Relaxed point defects in FeNi3Ge4 (Pm)

Each is one defect in a periodic cell, named by the atoms that it adds and removes. Nearby atoms may have rearranged, and its site needn't be the most stable one. Unless it was free, the lattice is the bulk crystal's, which may come from another functional.

As in place of one Fe atom (AsFe11Ge48Ni36, net moment 1 μB), relaxed in r2SCAN:
96
Lattice="10.7682 0 0.0132 -5.3841 -10.0989 -0.0066 -0.0143 0 -11.7942" pbc="T T T"
Ge -3.662 -8.297 -11.366
Ge 1.721 -1.799 -11.36
Ge 1.645 -8.408 -11.306
Ge 1.652 -5.054 -11.334
Ge 7.036 -5.042 -11.327
Ge 7.029 -1.688 -11.299
Fe 0.024 -10.097 -10.674
Fe 0.019 -6.73 -10.673
Fe 5.414 -6.684 -10.656
Fe 0.03 -3.412 -10.663
Fe 5.403 -3.366 -10.666
As 5.206 -10.097 -10.535
Ni -2.699 -10.097 -9.995
Ni 2.718 -10.097 -10.005
Ni -2.664 -6.695 -9.978
Ni 2.698 -6.697 -9.997
Ni 2.72 -3.401 -9.971
Ni 8.082 -3.398 -9.991
Ge -1.03 -8.415 -9.326
Ge -1.027 -5.071 -9.299
Ge 4.357 -5.025 -9.292
Ge 4.354 -1.681 -9.32
Ge 4.308 -8.21 -9.179
Ge 9.692 -1.885 -9.173
Ge 0.998 -10.097 -8.398
Ge 1.003 -6.734 -8.383
Ge 6.404 -6.706 -8.366
Ge 1.02 -3.39 -8.372
Ge 6.387 -3.362 -8.376
Ge -4.225 -10.097 -8.149
Ni -2.698 -8.354 -7.7
Ni 2.618 -8.427 -7.653
Ni 8.044 -5.052 -7.682
Ni 2.66 -5.044 -7.689
Ni 2.686 -1.741 -7.693
Ni 8.003 -1.669 -7.647
Ni -0.018 -8.419 -7.035
Ni 5.363 -8.402 -7.012
Ni -0.02 -5.052 -7.027
Ni 5.364 -5.044 -7.021
Ni -0.021 -1.694 -7.019
Ni 5.366 -1.677 -7.028
Ge -1.657 -10.097 -6.379
Ge -1.641 -6.718 -6.362
Ge -1.671 -3.377 -6.355
Ge 3.743 -3.378 -6.356
Ge 3.714 -10.097 -6.347
Ge 3.713 -6.719 -6.348
Ge -3.723 -8.412 -5.405
Ge 1.638 -8.416 -5.391
Ge 1.649 -5.057 -5.412
Ge 7.033 -5.039 -5.406
Ge 1.662 -1.684 -5.399
Ge 7.022 -1.68 -5.385
Fe -5.356 -10.097 -4.786
Fe 0.023 -10.097 -4.763
Fe 0.027 -6.734 -4.762
Fe 5.419 -6.728 -4.77
Fe 0.035 -3.368 -4.777
Fe 5.411 -3.362 -4.756
Ni -2.669 -10.097 -4.09
Ni 2.716 -10.097 -4.078
Ni -2.65 -6.721 -4.112
Ni 2.711 -6.727 -4.085
Ni 2.734 -3.375 -4.106
Ni 8.095 -3.369 -4.078
Ge -1.034 -8.418 -3.415
Ge 4.351 -8.406 -3.447
Ge 4.353 -5.053 -3.421
Ge -1.031 -5.043 -3.428
Ge 4.35 -1.678 -3.409
Ge 9.735 -1.69 -3.441
Ge -4.393 -10.098 -2.509
Ge 1.021 -10.097 -2.48
Ge 0.983 -6.725 -2.497
Ge 6.422 -6.704 -2.516
Ge 1.038 -3.393 -2.523
Ge 6.367 -3.371 -2.491
Ni -2.739 -8.425 -1.815
Ni 2.663 -8.325 -1.825
Ni 2.663 -5.078 -1.808
Ni 8.047 -5.018 -1.801
Ni 8.047 -1.771 -1.818
Ni 2.646 -1.671 -1.808
Ni 5.376 -8.361 -1.164
Ni -0.008 -1.735 -1.171
Ni -0.016 -8.426 -1.132
Ni 5.373 -5.063 -1.14
Ni -0.011 -5.033 -1.147
Ni 5.368 -1.67 -1.126
Ge 3.627 -10.098 -0.683
Ge -1.669 -10.098 -0.466
Ge -1.629 -6.712 -0.51
Ge 3.742 -6.718 -0.453
Ge -1.643 -3.378 -0.46
Ge 3.755 -3.384 -0.504

As in place of one Ni atom (AsFe12Ge48Ni35, net moment 0.3 μB), relaxed in r2SCAN:
96
Lattice="10.7682 0 0.0132 -5.3841 -10.0989 -0.0066 -0.0143 0 -11.7942" pbc="T T T"
Ge -3.743 -8.414 -11.302
Ge 1.647 -8.414 -11.328
Ge 1.639 -5.059 -11.331
Ge 7.017 -5.029 -11.314
Ge 1.633 -1.7 -11.32
Ge 7.023 -1.67 -11.325
Fe 5.401 -6.728 -10.668
Fe 0.016 -3.378 -10.676
Fe 5.4 -3.351 -10.67
Fe 0.017 -0.002 -10.674
Fe 0.011 -10.07 -10.635
Fe 0.011 -6.758 -10.636
Ni 2.739 -10.095 -10.028
Ni -2.705 -6.683 -9.989
Ni 2.739 -6.733 -10.028
Ni 2.702 -3.375 -9.998
Ni 8.086 -3.355 -9.992
Ni 2.679 -0.047 -9.982
Ge -1.191 -8.414 -9.438
Ge 4.344 -8.414 -9.308
Ge -1.061 -5.036 -9.324
Ge 4.35 -5.042 -9.321
Ge 4.323 -1.694 -9.317
Ge 9.735 -1.688 -9.314
Ge 1.06 -6.563 -8.476
Ge 6.444 -0.166 -8.469
Ge 6.357 -6.719 -8.38
Ge 0.988 -3.366 -8.409
Ge 6.372 -3.364 -8.402
Ge 0.973 -0.011 -8.387
Ni -2.796 -8.414 -7.699
Ni 2.672 -5.013 -7.691
Ni 8.013 -4.998 -7.706
Ni 2.629 -1.732 -7.712
Ni 8.057 -1.717 -7.685
Ni 2.671 -8.414 -7.646
Ni 5.345 -8.414 -7.028
Ni -0.048 -5.016 -7.034
Ni 5.368 -5.023 -7.024
Ni -0.016 -1.706 -7.031
Ni 5.336 -1.713 -7.027
As 0.227 -8.414 -6.891
Ge 3.745 -6.698 -6.37
Ge -1.664 -3.363 -6.351
Ge 9.13 -0.031 -6.363
Ge -1.792 -6.642 -6.349
Ge 3.72 -3.367 -6.344
Ge 3.592 -0.088 -6.343
Ge -3.744 -8.414 -5.419
Ge 1.635 -5.048 -5.429
Ge 7.02 -5.016 -5.378
Ge 1.635 -1.714 -5.385
Ge 7.019 -1.682 -5.422
Ge 1.906 -8.414 -5.137
Fe 0.024 -10.044 -4.827
Fe 0.024 -6.785 -4.827
Fe 5.419 -6.722 -4.751
Fe 0.025 -3.39 -4.761
Fe 5.409 -3.34 -4.755
Fe 0.034 -0.008 -4.758
Ni -2.664 -10.093 -4.082
Ni -2.664 -6.736 -4.082
Ni 2.722 -3.392 -4.083
Ni 8.106 -3.338 -4.076
Ni 2.748 -6.614 -4.031
Ni 8.132 -0.116 -4.025
Ge -1.034 -8.414 -3.41
Ge 4.37 -8.414 -3.396
Ge -1.032 -5.066 -3.425
Ge 4.4 -5.016 -3.385
Ge 4.352 -1.664 -3.419
Ge 9.784 -1.714 -3.379
Ge 1.004 -6.725 -2.484
Ge 6.406 -6.728 -2.467
Ge 1.02 -3.377 -2.483
Ge 6.404 -3.353 -2.476
Ge 1.022 -0.002 -2.474
Ge 6.388 -0.005 -2.477
Ni -2.719 -8.414 -1.794
Ni 2.667 -8.414 -1.801
Ni 2.668 -5.047 -1.805
Ni 8.051 -5.048 -1.788
Ni 2.666 -1.682 -1.795
Ni 8.052 -1.682 -1.798
Ni -0.016 -8.414 -1.145
Ni 5.38 -8.414 -1.126
Ni -0.024 -5.057 -1.138
Ni 5.373 -5.038 -1.13
Ni -0.011 -1.691 -1.137
Ni 5.36 -1.673 -1.131
Ge -1.654 -10.097 -0.468
Ge 3.743 -10.098 -0.49
Ge -1.654 -6.731 -0.468
Ge 3.743 -6.731 -0.49
Ge -1.654 -3.364 -0.483
Ge 3.73 -3.366 -0.477

As in place of one Ge atom (AsFe12Ge47Ni36), relaxed in r2SCAN:
96
Lattice="10.7682 0 0.0132 -5.3841 -10.0989 -0.0066 -0.0143 0 -11.7942" pbc="T T T"
Ge -3.744 -8.414 -11.327
Ge 1.651 -8.414 -11.326
Ge 1.632 -5.066 -11.3
Ge 7.033 -5.048 -11.299
Ge 1.648 -1.682 -11.306
Ge 7.017 -1.664 -11.293
Fe -5.363 -10.096 -10.672
Fe 5.405 -6.732 -10.659
Fe 0.02 -3.363 -10.666
Fe 5.404 -3.367 -10.66
Fe 0.001 -10.068 -10.639
Fe 0 -6.76 -10.639
Ni -2.667 -10.091 -9.994
Ni 2.71 -10.087 -9.989
Ni -2.667 -6.738 -9.994
Ni 2.711 -6.741 -9.989
Ni 2.709 -3.375 -9.99
Ni 8.093 -3.355 -9.983
As -1.047 -8.414 -9.31
Ge 4.352 -8.414 -9.301
Ge 4.345 -5.051 -9.307
Ge -1.039 -5.036 -9.311
Ge 4.345 -1.694 -9.305
Ge 9.729 -1.679 -9.301
Ge 1.031 -6.709 -8.372
Ge 6.394 -6.727 -8.377
Ge 1.005 -3.365 -8.387
Ge 6.389 -3.365 -8.38
Ge 1.009 -0.003 -8.384
Ge 6.415 -0.02 -8.365
Ni -2.714 -8.414 -7.7
Ni 2.647 -8.414 -7.699
Ni 2.662 -5.033 -7.689
Ni 8.038 -5.041 -7.684
Ni 2.654 -1.689 -7.691
Ni 8.046 -1.697 -7.682
Ni -0.032 -8.414 -7.06
Ni 5.371 -8.414 -7.026
Ni -0.019 -5.051 -7.03
Ni 5.366 -5.048 -7.025
Ni -0.018 -1.681 -7.032
Ni 5.365 -1.678 -7.023
Ge 3.726 -10.097 -6.373
Ge -1.666 -6.719 -6.362
Ge 3.727 -6.731 -6.373
Ge -1.653 -3.367 -6.367
Ge 3.731 -3.362 -6.361
Ge 3.718 -0.011 -6.356
Ge -3.731 -8.414 -5.415
Ge 1.642 -8.414 -5.425
Ge 1.652 -5.048 -5.407
Ge 7.033 -5.045 -5.4
Ge 1.648 -1.685 -5.407
Ge 7.036 -1.681 -5.401
Fe 0.025 -10.097 -4.77
Fe 0.025 -6.732 -4.77
Fe 5.409 -6.73 -4.764
Fe 0.026 -3.367 -4.761
Fe 5.41 -3.362 -4.755
Fe 0.025 0.001 -4.771
Ni 2.718 -10.091 -4.097
Ni -2.666 -6.729 -4.095
Ni 2.718 -6.737 -4.097
Ni 2.718 -3.365 -4.085
Ni 8.102 -3.365 -4.078
Ni 2.718 -0.001 -4.089
Ge -1.032 -8.414 -3.418
Ge 4.353 -8.414 -3.412
Ge -1.033 -5.05 -3.412
Ge 4.348 -5.05 -3.407
Ge 4.352 -1.68 -3.406
Ge 9.733 -1.68 -3.401
Ge 1.016 -10.097 -2.493
Ge 1.016 -6.731 -2.493
Ge 6.397 -6.73 -2.484
Ge 1.013 -3.366 -2.483
Ge 6.397 -3.364 -2.476
Ge 1.013 0 -2.491
Ni -2.723 -8.414 -1.805
Ni 2.661 -8.414 -1.801
Ni 2.659 -5.047 -1.791
Ni 8.046 -5.047 -1.785
Ni 2.662 -1.683 -1.792
Ni 8.043 -1.682 -1.785
Ni -0.014 -8.414 -1.142
Ni 5.369 -8.414 -1.133
Ni -0.012 -5.055 -1.131
Ni 5.373 -5.05 -1.127
Ni -0.011 -1.68 -1.134
Ni 5.372 -1.675 -1.124
Ge -1.648 -6.731 -0.484
Ge 3.734 -6.731 -0.473
Ge -1.651 -3.362 -0.476
Ge 3.733 -3.367 -0.47
Ge 3.736 0.001 -0.478
Ge 9.118 0.001 -0.467
